Relaxed structures from a DFT study of an O vacancy holding one H in amorphous Ga-Zn oxide (Ga:Zn = 1:1)

They can include metastable forms and reference structures, such as a clean host or a free molecule. Learned potentials proposed many of the starting structures, and made any amorphous part.

A periodic cell (Ga36HO89Zn36, charge +1), relaxed in r2SCAN:
162
Lattice="12.6629 0 0 0 12.6629 0 0 0 12.6629" pbc="T T T"
Zn 4.067 6.545 0.047
O 12.073 12.061 0.06
Ga 1.321 5.09 0.214
O 0.908 6.892 0.24
O 6.613 1.448 0.288
Ga 0.584 10.655 0.32
Zn 7.67 12.351 0.345
Zn 2.414 0.59 0.446
O 9.257 0.798 0.402
Ga 3.578 9.984 0.463
O 3.704 2.044 0.603
O 2.288 11.287 0.581
Ga 10.851 0.354 1.109
Ga 12.277 7.867 1.105
O 11.841 1.973 1.165
O 8.037 3.619 1.263
O 8.76 6.258 1.39
Ga 6.876 6.215 1.532
Ga 9.562 4.525 1.607
Ga 7.663 9.397 1.562
O 0.692 4.184 1.722
O 0.397 9.454 1.693
O 7.073 11.117 1.691
Zn 7.051 2.278 2.122
O 3.991 6.544 2.082
O 6.521 8.007 2.107
O 1.66 0.984 2.214
O 3.755 9.395 2.153
Ga 4.208 2.25 2.36
Ga 0.516 2.433 2.389
H 5.598 3.059 2.368
O 11.509 6.853 2.375
O 9.286 9.136 2.494
O 10.493 12.17 2.694
Ga 4.804 8.052 2.81
O 4.418 0.495 2.938
O 10.604 4.165 3.034
O 6.179 5.305 3.043
Zn 9.754 7.255 3.028
Zn 1.86 9.426 2.988
Zn 12.297 5.224 3.077
Zn 6.153 12.12 3.124
O 3.223 3.565 3.195
Ga 4.246 5.129 3.252
Ga 2.686 0.077 3.465
Ga 10.105 10.48 3.452
O 7.386 1.045 3.56
Zn 9.202 0.383 3.932
O 2.515 10.968 3.962
O 0.233 2.592 4.186
O 8.723 6.346 4.315
O 1.334 8.197 4.375
Ga 7.363 5.187 4.52
O 4.768 8.302 4.623
O 11.492 10.037 4.558
O 5.981 10.958 4.612
O 8.886 11.225 4.643
Zn 10.032 3.364 4.718
O 8.049 3.499 4.713
Zn 1.851 3.618 4.763
O 0.689 5.324 4.814
Zn 4.244 10.275 4.873
O 3.745 5.552 4.951
O 2.327 0.724 5.136
Ga 12.388 8.542 5.142
Ga 6.98 2.061 5.166
Zn 2.24 6.701 5.184
O 10.302 1.384 5.311
O 5.292 2.66 5.325
O 11.12 7.211 5.291
Zn 12.414 1.206 5.369
Ga 7.487 10.492 5.582
Ga 6.04 7.692 5.848
O 7.658 8.634 5.768
Zn 1.796 11.536 5.759
Zn 9.174 7.369 5.902
Zn 3.872 1.492 5.985
Ga 11.977 5.695 5.992
O 6.486 5.887 6.003
Zn 4.511 4.313 6.242
O 10.792 4.315 6.244
O 0.089 12.223 6.298
O 2.731 3.195 6.45
Zn 11.384 10.78 6.419
O 7.644 0.9 6.455
O 3.224 10.47 6.554
Ga 9.467 0.666 6.85
O 12.492 9.159 6.948
O 4.651 0.172 7.134
O 2.269 7.179 7.092
O 7.16 10.974 7.323
O 10 11.639 7.34
Zn 3.321 8.718 7.428
O 5.287 8.167 7.464
O 9.26 6.58 7.726
Ga 6.391 12.631 7.704
Ga 9.9 4.809 7.773
O 12.107 6.159 7.768
O 8.364 3.85 7.86
Zn 6.927 5.095 7.864
O 0.287 2.089 7.991
Ga 1.852 3.052 8.038
O 5.157 4.309 8.021
Zn 0.576 0.104 8.105
Ga 3.736 11.404 8.121
Ga 12.392 7.91 8.286
Zn 6.518 9.518 8.518
O 9.76 1.323 8.585
Ga 2.23 6.322 8.675
O 2.39 12.502 8.749
O 1.549 4.635 8.889
O 6.542 1.292 9.031
Zn 5.183 2.653 8.957
Zn 5.234 6.835 8.964
Zn 11.367 2.3 9.106
Zn 8.142 2.357 9.073
O 3.081 9.727 9.1
O 5.357 11.245 9.088
Zn 10.266 11.863 9.225
Ga 9.339 7.553 9.283
O 3.135 2.573 9.363
O 10.768 4.317 9.431
O 11.015 8.416 9.438
O 12.157 12.193 9.549
O 8.092 8.824 9.565
Zn 12.559 5.186 9.732
O 6.876 6.044 9.657
O 0.872 7.219 9.665
O 3.643 6.223 9.802
Ga 2.82 0.925 10.132
O 5.597 8.47 10.108
Zn 3.416 4.358 10.505
Ga 4.064 9.264 10.531
O 8.205 3.496 10.83
O 10.117 10.795 10.813
Ga 5.592 11.856 10.792
O 5.198 3.416 10.93
Ga 9.622 4.68 10.887
O 9.344 6.482 10.853
O 4.431 0.614 11.019
O 11.439 1.871 11.032
Zn 6.558 4.75 11.044
Ga 11.33 9.452 10.983
Zn 8.322 10.147 10.999
Ga 12.455 0.324 11.128
Zn 6.955 7.58 11.116
O 7.325 11.757 11.213
O 1.523 0.904 11.415
Zn 1.426 7.987 11.355
O 0.456 9.726 11.386
O 0.284 4.323 11.532
O 4.665 10.566 11.784
O 3.265 8.388 12.045
Ga 5.099 2.006 12.092
Ga 11.824 3.111 12.33
O 3.032 4.995 12.302
Zn 8.389 2.367 12.393
O 6.111 6.159 12.499
O 11.021 8.406 12.508
O 7.955 8.786 12.464
O 10.363 4.257 12.56
Zn 9.411 7.431 12.602

A periodic cell (Ga36HO89Zn36, charge +1), relaxed in HSE06:
162
Lattice="12.6629 0 0 0 12.6629 0 0 0 12.6629" pbc="T T T"
Zn 4.067 6.54 0.06
O 12.075 12.06 0.059
Ga 1.317 5.09 0.216
O 0.9 6.887 0.239
O 6.613 1.453 0.288
Ga 0.578 10.65 0.32
Zn 7.667 12.355 0.34
Zn 2.42 0.582 0.439
O 9.267 0.787 0.388
Ga 3.565 9.975 0.459
O 3.712 2.039 0.591
O 2.279 11.275 0.58
Ga 10.852 0.35 1.107
Ga 12.274 7.864 1.103
O 11.845 1.966 1.165
O 8.055 3.605 1.274
O 8.755 6.252 1.393
Ga 6.874 6.226 1.536
Ga 9.563 4.526 1.607
Ga 7.669 9.399 1.562
O 0.695 4.176 1.719
O 0.396 9.448 1.686
O 7.084 11.116 1.691
Zn 7.035 2.286 2.121
O 4.01 6.541 2.089
O 6.522 8.014 2.105
O 3.747 9.375 2.14
O 1.678 0.99 2.206
Ga 4.199 2.25 2.346
Ga 0.523 2.425 2.382
H 5.582 3.08 2.359
O 11.508 6.85 2.369
O 9.287 9.142 2.496
O 10.491 12.168 2.69
Ga 4.809 8.055 2.81
O 4.423 0.497 2.912
O 10.599 4.168 3.035
O 6.186 5.306 3.042
Zn 9.755 7.257 3.026
Zn 1.852 9.419 2.992
Zn 12.296 5.22 3.071
Zn 6.161 12.12 3.124
O 3.233 3.568 3.188
Ga 4.253 5.127 3.257
Ga 2.701 0.071 3.448
Ga 10.104 10.483 3.454
O 7.388 1.055 3.562
Zn 9.199 0.376 3.933
O 2.525 10.968 3.948
O 0.247 2.57 4.176
O 8.718 6.357 4.317
O 1.322 8.195 4.383
Ga 7.362 5.2 4.521
O 4.786 8.309 4.617
O 11.486 10.035 4.558
O 5.983 10.972 4.622
O 8.883 11.221 4.639
Zn 10.017 3.382 4.725
O 8.038 3.513 4.722
Zn 1.85 3.609 4.762
O 0.678 5.317 4.818
O 3.742 5.548 4.947
Zn 4.25 10.275 4.876
O 2.358 0.717 5.113
Ga 12.379 8.544 5.15
Ga 6.984 2.066 5.163
Zn 2.226 6.691 5.193
O 10.293 1.387 5.313
O 5.296 2.654 5.317
O 11.119 7.213 5.294
Zn 12.376 1.2 5.358
Ga 7.485 10.501 5.587
Zn 1.816 11.552 5.743
O 7.654 8.646 5.78
Zn 9.166 7.37 5.91
Ga 6.043 7.702 5.854
Zn 3.883 1.485 5.982
Ga 11.971 5.699 5.991
O 6.495 5.904 6.002
Zn 4.5 4.296 6.238
O 10.787 4.325 6.25
O 0.107 12.23 6.295
Zn 11.401 10.79 6.417
O 7.648 0.911 6.452
O 2.724 3.183 6.453
O 3.231 10.479 6.556
Ga 9.463 0.667 6.853
O 12.477 9.15 6.954
O 2.278 7.182 7.094
O 4.656 0.178 7.15
O 7.162 10.989 7.325
O 10.011 11.648 7.333
Zn 3.319 8.728 7.433
O 5.288 8.175 7.465
O 9.274 6.585 7.734
Ga 6.395 12.641 7.701
Ga 9.907 4.817 7.781
O 12.111 6.161 7.761
O 8.375 3.863 7.876
Zn 6.924 5.087 7.86
O 0.295 2.089 8.01
Ga 1.853 3.051 8.043
O 5.165 4.293 8.008
Zn 0.584 0.11 8.109
Ga 3.74 11.407 8.123
Ga 12.376 7.904 8.289
Zn 6.518 9.522 8.515
O 9.764 1.325 8.58
Ga 2.213 6.318 8.666
O 2.4 12.505 8.751
O 1.537 4.635 8.874
O 6.551 1.296 9.022
Zn 5.18 2.65 8.963
Zn 5.225 6.847 8.973
Zn 11.369 2.296 9.115
Zn 8.151 2.359 9.073
O 3.082 9.734 9.102
O 5.354 11.237 9.09
Zn 10.278 11.867 9.221
Ga 9.33 7.548 9.291
O 3.129 2.575 9.369
O 10.77 4.324 9.437
O 11.008 8.4 9.449
O 8.085 8.817 9.57
O 12.161 12.207 9.554
Zn 12.562 5.184 9.741
O 6.862 6.044 9.652
O 0.865 7.217 9.659
O 3.63 6.213 9.778
Ga 2.825 0.926 10.13
O 5.586 8.474 10.117
Zn 3.425 4.364 10.508
Ga 4.06 9.274 10.53
O 8.213 3.497 10.838
O 10.118 10.778 10.798
Ga 5.583 11.846 10.791
O 5.201 3.417 10.934
Ga 9.625 4.676 10.89
O 9.33 6.473 10.855
O 4.44 0.616 11.008
O 11.454 1.872 11.04
Zn 6.566 4.75 11.043
Ga 11.324 9.441 10.987
Zn 8.323 10.142 11.003
Ga 12.463 0.325 11.133
Zn 6.947 7.582 11.114
O 7.308 11.74 11.222
O 1.532 0.89 11.41
Zn 1.419 7.984 11.355
O 0.443 9.719 11.392
O 0.277 4.323 11.545
O 4.643 10.572 11.784
O 3.26 8.392 12.036
Ga 5.105 2.002 12.085
Ga 11.822 3.11 12.337
O 3.021 5.004 12.3
Zn 8.394 2.367 12.406
O 6.114 6.16 12.506
O 11.02 8.395 12.508
O 7.958 8.782 12.47
O 10.362 4.252 12.562
Zn 9.407 7.426 12.601

A periodic cell (Ga36HO89Zn36, net moment 1 μB), relaxed in r2SCAN:
162
Lattice="12.6629 0 0 0 12.6629 0 0 0 12.6629" pbc="T T T"
Ga 1.325 5.189 0.14
O 12.048 12.074 0.07
O 0.965 6.994 0.225
O 6.61 1.479 0.305
Ga 0.602 10.706 0.314
Ga 3.635 10.005 0.444
Zn 7.713 12.395 0.364
Zn 2.427 0.579 0.508
O 9.294 0.84 0.484
O 2.332 11.276 0.453
O 3.684 2.067 0.657
Ga 12.31 7.91 1.113
Ga 10.917 0.419 1.188
O 11.928 1.981 1.26
O 8.001 3.644 1.274
O 8.787 6.313 1.391
O 0.528 4.17 1.506
Ga 6.907 6.309 1.505
Ga 9.517 4.558 1.624
Ga 7.717 9.459 1.559
O 0.421 9.505 1.695
O 7.105 11.168 1.708
O 4.046 6.674 2
Zn 7.004 2.302 2.133
O 6.562 8.092 2.099
O 1.441 0.63 2.199
O 3.799 9.485 2.159
O 11.561 6.887 2.39
Ga 4.072 2.322 2.455
Ga 0.747 2.386 2.455
O 9.332 9.165 2.497
H 5.537 2.979 2.593
O 10.509 12.193 2.743
Ga 4.848 8.129 2.803
O 4.356 0.496 2.933
Ga 4.309 5.119 3.013
Zn 12.278 5.174 3.019
O 6.268 5.41 3.009
Zn 9.796 7.27 3.037
Zn 1.886 9.416 2.981
O 10.537 4.24 3.065
Zn 6.086 12.153 3.109
O 2.501 2.971 3.152
Ga 2.635 0.032 3.466
Ga 10.138 10.5 3.475
O 7.362 1.05 3.57
Zn 9.164 0.38 3.931
O 2.513 10.921 4.014
O 0.02 2.545 4.178
O 8.75 6.395 4.339
O 1.354 8.158 4.357
Ga 7.397 5.218 4.5
O 4.775 8.296 4.626
O 11.515 10.045 4.589
O 5.978 10.96 4.596
Zn 10.066 3.33 4.715
O 8.04 3.514 4.728
O 3.664 5.354 4.724
O 8.903 11.222 4.668
O 0.632 5.287 4.796
Zn 1.669 3.517 4.867
Zn 4.241 10.282 4.888
Zn 2.259 6.61 5.095
Ga 12.428 8.546 5.147
O 2.277 0.671 5.152
Ga 6.957 2.076 5.163
Zn 12.336 1.099 5.294
O 10.24 1.368 5.337
O 5.239 2.609 5.279
O 11.139 7.242 5.334
Ga 7.48 10.508 5.574
Ga 6.064 7.704 5.841
O 7.675 8.654 5.782
Zn 1.769 11.507 5.792
Zn 9.197 7.397 5.926
Zn 3.82 1.459 5.97
Ga 11.956 5.697 6.003
O 6.467 5.891 5.976
Zn 4.459 4.278 6.141
O 10.759 4.33 6.261
O 0.066 12.218 6.349
O 7.609 0.924 6.479
O 2.684 3.163 6.472
Zn 11.367 10.773 6.454
O 3.231 10.476 6.58
Ga 9.431 0.676 6.886
O 2.434 7.099 7.008
O 12.54 9.177 6.953
O 4.623 0.191 7.167
O 7.148 10.996 7.316
Zn 3.345 8.713 7.408
O 9.993 11.654 7.376
O 5.329 8.202 7.457
O 9.308 6.576 7.732
Ga 6.369 12.647 7.717
Ga 9.825 4.768 7.774
Zn 6.846 5.059 7.827
O 12.217 6.167 7.771
O 8.293 3.82 7.856
O 5.098 4.248 7.935
Zn 0.573 0.165 8.134
O 0.289 2.14 8.11
Ga 1.868 3.059 8.092
Ga 3.731 11.409 8.152
Ga 12.433 7.93 8.292
Zn 6.562 9.536 8.511
O 9.742 1.34 8.627
Ga 2.291 6.346 8.643
O 2.374 12.484 8.807
O 1.631 4.661 8.937
Zn 5.162 2.644 8.955
Zn 5.274 6.884 8.953
O 6.526 1.285 9.072
Zn 8.122 2.361 9.127
O 3.127 9.721 9.097
O 5.37 11.272 9.111
Zn 11.361 2.296 9.223
Ga 9.375 7.54 9.292
Zn 10.272 11.924 9.259
O 3.148 2.555 9.396
O 10.738 4.328 9.41
O 11.053 8.396 9.454
O 6.885 6.02 9.61
O 0.992 7.331 9.602
O 8.138 8.826 9.561
O 12.128 12.362 9.605
Zn 12.564 5.159 9.651
O 3.701 6.248 9.786
O 5.661 8.498 10.097
Ga 2.815 0.918 10.183
Zn 3.43 4.387 10.489
Ga 4.139 9.311 10.522
O 10.13 10.796 10.798
Ga 5.639 11.917 10.803
O 5.207 3.432 10.944
O 8.236 3.507 10.861
Ga 9.676 4.676 10.927
O 9.336 6.48 10.868
Zn 6.586 4.756 11.035
Ga 11.348 9.47 10.987
Zn 8.332 10.17 10.995
O 4.433 0.629 11.07
Zn 7.009 7.583 11.101
Ga 12.448 0.441 11.213
O 11.474 2.01 11.171
O 7.378 11.811 11.218
Zn 1.473 8.071 11.317
O 0.462 9.774 11.373
O 1.537 0.958 11.475
O 0.239 4.46 11.479
O 4.768 10.578 11.792
O 3.319 8.428 12.014
Ga 5.076 2.041 12.14
O 3.047 5.045 12.278
Zn 8.426 2.386 12.435
Ga 11.933 3.244 12.526
O 6.165 6.212 12.46
O 11.049 8.428 12.512
O 7.998 8.827 12.464
O 10.373 4.298 12.619
Zn 9.443 7.458 12.601
Zn 4.1 6.597 12.66

A periodic cell (Ga36HO89Zn36, net moment 1 μB), relaxed in HSE06:
162
Lattice="12.6629 0 0 0 12.6629 0 0 0 12.6629" pbc="T T T"
Zn 4.099 6.591 0.013
Ga 1.319 5.189 0.14
O 12.054 12.075 0.07
O 0.959 6.99 0.227
O 6.612 1.485 0.303
Ga 0.596 10.7 0.313
Ga 3.622 9.995 0.439
Zn 7.713 12.4 0.357
Zn 2.433 0.57 0.5
O 9.306 0.829 0.466
O 2.324 11.263 0.453
O 3.696 2.06 0.643
Ga 12.308 7.907 1.112
Ga 10.919 0.417 1.185
O 11.935 1.973 1.262
O 8.015 3.632 1.288
O 8.783 6.306 1.392
O 0.524 4.164 1.499
Ga 6.906 6.318 1.508
Ga 9.517 4.557 1.626
Ga 7.722 9.461 1.557
O 0.419 9.499 1.689
O 7.114 11.167 1.705
O 4.065 6.676 2.008
Zn 6.981 2.309 2.131
O 6.565 8.099 2.095
O 3.792 9.469 2.147
O 1.458 0.632 2.193
Ga 4.063 2.316 2.439
O 11.559 6.884 2.384
Ga 0.752 2.376 2.456
O 9.331 9.173 2.497
H 5.517 3.008 2.6
O 10.505 12.191 2.738
Ga 4.855 8.136 2.801
O 4.359 0.497 2.912
Ga 4.314 5.122 3.022
Zn 12.274 5.17 3.015
O 6.277 5.41 3.005
Zn 9.795 7.273 3.031
Zn 1.878 9.413 2.987
O 2.5 2.972 3.136
O 10.531 4.24 3.067
Zn 6.098 12.154 3.11
Ga 2.648 0.029 3.455
Ga 10.136 10.504 3.475
O 7.366 1.062 3.57
Zn 9.162 0.374 3.934
O 2.523 10.921 4.004
O 0.034 2.527 4.175
O 8.749 6.402 4.338
O 1.34 8.16 4.364
Ga 7.396 5.231 4.498
O 4.798 8.309 4.619
O 11.507 10.041 4.589
O 5.981 10.976 4.606
Zn 10.045 3.351 4.727
O 8.028 3.527 4.738
O 3.669 5.367 4.728
O 8.899 11.219 4.664
O 0.624 5.281 4.801
Zn 1.67 3.503 4.859
Zn 4.247 10.284 4.892
O 2.304 0.665 5.135
Zn 2.241 6.603 5.108
Ga 6.961 2.08 5.159
Ga 12.418 8.548 5.154
Zn 12.302 1.096 5.294
O 10.231 1.371 5.341
O 5.246 2.602 5.278
O 11.139 7.242 5.339
Ga 7.479 10.515 5.58
Ga 6.067 7.714 5.845
O 7.672 8.665 5.793
Zn 1.786 11.519 5.779
Zn 9.19 7.394 5.932
Zn 3.831 1.453 5.97
Ga 11.952 5.7 6.003
O 6.483 5.91 5.974
Zn 4.45 4.262 6.136
O 10.756 4.34 6.268
O 0.082 12.222 6.349
O 7.613 0.931 6.475
O 2.678 3.154 6.473
Zn 11.381 10.781 6.453
O 3.237 10.483 6.582
Ga 9.428 0.677 6.89
O 2.427 7.108 7.015
O 12.523 9.168 6.959
O 4.628 0.192 7.178
O 7.15 11.008 7.317
Zn 3.345 8.719 7.412
O 10.003 11.662 7.372
O 5.328 8.204 7.457
O 9.317 6.579 7.741
Ga 6.373 12.655 7.713
Ga 9.834 4.776 7.784
Zn 6.85 5.054 7.82
O 12.218 6.169 7.766
O 8.306 3.831 7.868
O 5.108 4.243 7.923
Zn 0.579 0.167 8.141
O 0.297 2.138 8.117
Ga 1.868 3.059 8.093
Ga 3.734 11.41 8.153
Ga 12.419 7.925 8.294
Zn 6.559 9.536 8.507
O 9.746 1.341 8.623
Ga 2.272 6.343 8.637
O 2.384 12.487 8.807
O 1.618 4.66 8.922
Zn 5.159 2.648 8.957
Zn 5.264 6.888 8.961
O 6.533 1.294 9.056
Zn 8.131 2.364 9.126
O 3.126 9.726 9.099
O 5.367 11.264 9.112
Zn 11.366 2.288 9.23
Ga 9.367 7.535 9.299
Zn 10.284 11.927 9.258
O 3.143 2.558 9.398
O 10.74 4.331 9.417
O 11.045 8.382 9.462
O 6.872 6.02 9.607
O 0.98 7.327 9.6
O 8.13 8.817 9.565
O 12.129 12.379 9.613
Zn 12.565 5.16 9.66
O 3.685 6.241 9.765
O 5.65 8.499 10.103
Ga 2.823 0.92 10.178
Zn 3.434 4.394 10.492
Ga 4.133 9.314 10.521
O 10.131 10.779 10.783
Ga 5.631 11.903 10.801
O 5.208 3.434 10.947
O 8.245 3.508 10.867
Ga 9.681 4.671 10.931
O 9.329 6.47 10.868
Zn 6.594 4.755 11.035
Ga 11.342 9.457 10.99
Zn 8.335 10.164 10.998
O 4.445 0.631 11.055
Zn 6.999 7.584 11.098
Ga 12.458 0.444 11.22
O 11.496 2.014 11.179
O 7.362 11.793 11.225
Zn 1.465 8.067 11.318
O 0.45 9.766 11.38
O 1.549 0.943 11.468
O 0.231 4.465 11.488
O 4.745 10.581 11.79
O 3.315 8.428 12.007
Ga 5.084 2.037 12.129
O 3.036 5.053 12.277
Zn 8.432 2.39 12.45
Ga 11.936 3.246 12.538
O 6.17 6.212 12.467
O 11.049 8.417 12.511
O 8 8.822 12.468
O 10.371 4.29 12.622
Zn 9.44 7.452 12.598

A periodic cell (Ga36HO89Zn36, charge -1), relaxed in r2SCAN:
162
Lattice="12.6629 0 0 0 12.6629 0 0 0 12.6629" pbc="T T T"
Zn 4.017 6.649 0.033
O 0.921 7.038 0.145
O 12.081 12.043 0.06
Ga 0.713 10.693 0.247
O 6.581 1.43 0.279
O 2.381 11.4 0.264
Zn 7.75 12.37 0.338
O 9.316 0.809 0.444
Zn 2.325 0.7 0.502
O 3.573 2.194 0.546
Ga 4.007 10.838 0.913
Ga 12.308 7.942 1.08
Ga 10.911 0.351 1.169
O 11.927 1.911 1.31
O 0.396 4.225 1.303
O 7.924 3.53 1.399
O 8.787 6.258 1.407
Ga 6.906 6.316 1.53
Ga 7.823 9.397 1.546
O 0.452 9.527 1.644
Ga 9.441 4.48 1.662
O 7.227 11.105 1.677
O 4.133 6.722 2.02
O 3.769 9.422 2.033
Ga 3.766 3.162 2.103
O 6.625 8.1 2.132
O 1.435 0.42 2.217
Zn 6.703 2.274 2.158
O 4.378 12.212 2.171
O 11.601 6.896 2.37
O 9.404 9.114 2.521
Ga 0.624 2.071 2.594
H 5.147 2.175 2.654
O 10.49 12.166 2.745
Ga 4.889 8.208 2.774
Zn 12.3 5.143 2.907
Zn 1.933 9.301 2.894
Ga 4.394 5.187 3.016
O 6.322 5.405 3.049
O 2.211 2.918 3.056
O 10.547 4.221 3.055
Zn 9.856 7.207 3.073
Zn 6.179 12.032 3.065
Ga 2.845 12.467 3.244
Ga 10.157 10.476 3.495
O 7.332 0.998 3.578
Zn 9.131 0.345 3.912
O 2.537 10.771 4.008
O 12.581 2.423 4.278
O 1.335 8.088 4.291
O 8.768 6.374 4.367
Ga 7.421 5.196 4.55
O 4.815 8.306 4.614
O 11.56 10.067 4.59
Zn 10.093 3.3 4.697
O 3.685 5.373 4.725
O 5.971 10.994 4.657
O 8.9 11.188 4.675
Zn 1.601 3.484 4.835
O 8.079 3.495 4.75
O 0.595 5.248 4.758
O 2.678 0.56 4.885
Zn 4.25 10.233 4.953
Zn 2.266 6.6 5.089
Ga 12.45 8.543 5.116
Ga 6.996 2.056 5.164
O 5.313 2.654 5.3
O 11.127 7.261 5.292
O 10.174 1.332 5.367
Zn 12.175 1.063 5.458
Ga 7.48 10.505 5.613
Zn 1.889 11.586 5.697
O 7.667 8.652 5.802
Zn 3.938 1.467 5.945
Zn 9.189 7.403 5.942
Ga 6.054 7.702 5.873
Ga 11.916 5.694 5.956
O 6.472 5.893 6.005
Zn 4.449 4.275 6.122
O 10.729 4.322 6.246
O 2.661 3.062 6.398
O 0.196 12.21 6.355
O 7.585 0.901 6.511
Zn 11.453 10.773 6.462
O 3.254 10.507 6.647
Ga 9.387 0.644 6.926
O 12.561 9.163 6.929
O 2.442 7.162 6.981
O 4.617 0.253 7.271
O 7.185 10.998 7.36
O 10.075 11.658 7.374
O 5.324 8.228 7.488
Zn 3.325 8.756 7.537
O 12.11 6.194 7.727
O 9.261 6.556 7.732
Ga 9.775 4.745 7.752
Ga 6.367 12.636 7.778
O 8.236 3.812 7.875
O 5.076 4.187 7.908
Zn 6.787 5.066 7.875
Ga 1.848 3.018 8.031
O 0.258 2.093 8.056
Zn 0.587 0.127 8.174
Ga 3.737 11.425 8.23
Ga 12.414 7.931 8.273
Ga 2.271 6.304 8.567
Zn 6.542 9.552 8.564
O 9.713 1.311 8.66
O 1.5 4.663 8.689
Zn 5.15 2.604 8.934
O 2.369 12.5 8.862
Zn 5.231 6.973 9.04
O 6.533 1.275 9.133
O 5.411 11.312 9.142
Zn 11.367 2.261 9.248
Zn 8.113 2.367 9.171
O 3.202 9.785 9.221
Ga 9.368 7.503 9.301
Zn 10.252 11.928 9.281
O 3.111 2.599 9.396
O 10.691 4.258 9.365
O 11.036 8.393 9.442
Zn 12.504 5.155 9.536
O 0.999 7.326 9.527
O 6.835 6.041 9.64
O 8.131 8.788 9.573
O 12.095 12.419 9.625
O 3.681 6.127 9.678
Ga 2.792 0.967 10.209
O 5.645 8.584 10.167
Zn 3.486 4.369 10.517
Ga 4.126 9.371 10.76
O 10.124 10.785 10.797
Ga 5.676 11.948 10.833
O 5.226 3.416 10.942
O 8.219 3.489 10.9
Ga 9.705 4.604 10.931
O 9.386 6.412 10.852
Ga 11.341 9.458 10.986
Zn 8.335 10.133 10.994
O 4.407 0.624 11.081
Zn 6.596 4.757 11.067
Zn 6.96 7.59 11.144
Ga 12.422 0.472 11.244
O 11.465 2.047 11.225
Zn 1.521 8.092 11.236
O 7.43 11.807 11.188
O 0.456 9.771 11.318
O 0.131 4.52 11.355
O 1.483 1.086 11.459
O 3.3 8.258 11.913
O 4.882 10.652 11.964
Ga 5.055 2.029 12.14
O 3.004 5.042 12.275
Zn 8.39 2.378 12.505
O 6.182 6.189 12.488
O 11.012 8.437 12.51
O 8.043 8.768 12.456
Ga 11.956 3.292 12.594
Zn 9.469 7.36 12.586
O 10.3 4.21 12.658
Ga 1.243 5.252 12.652
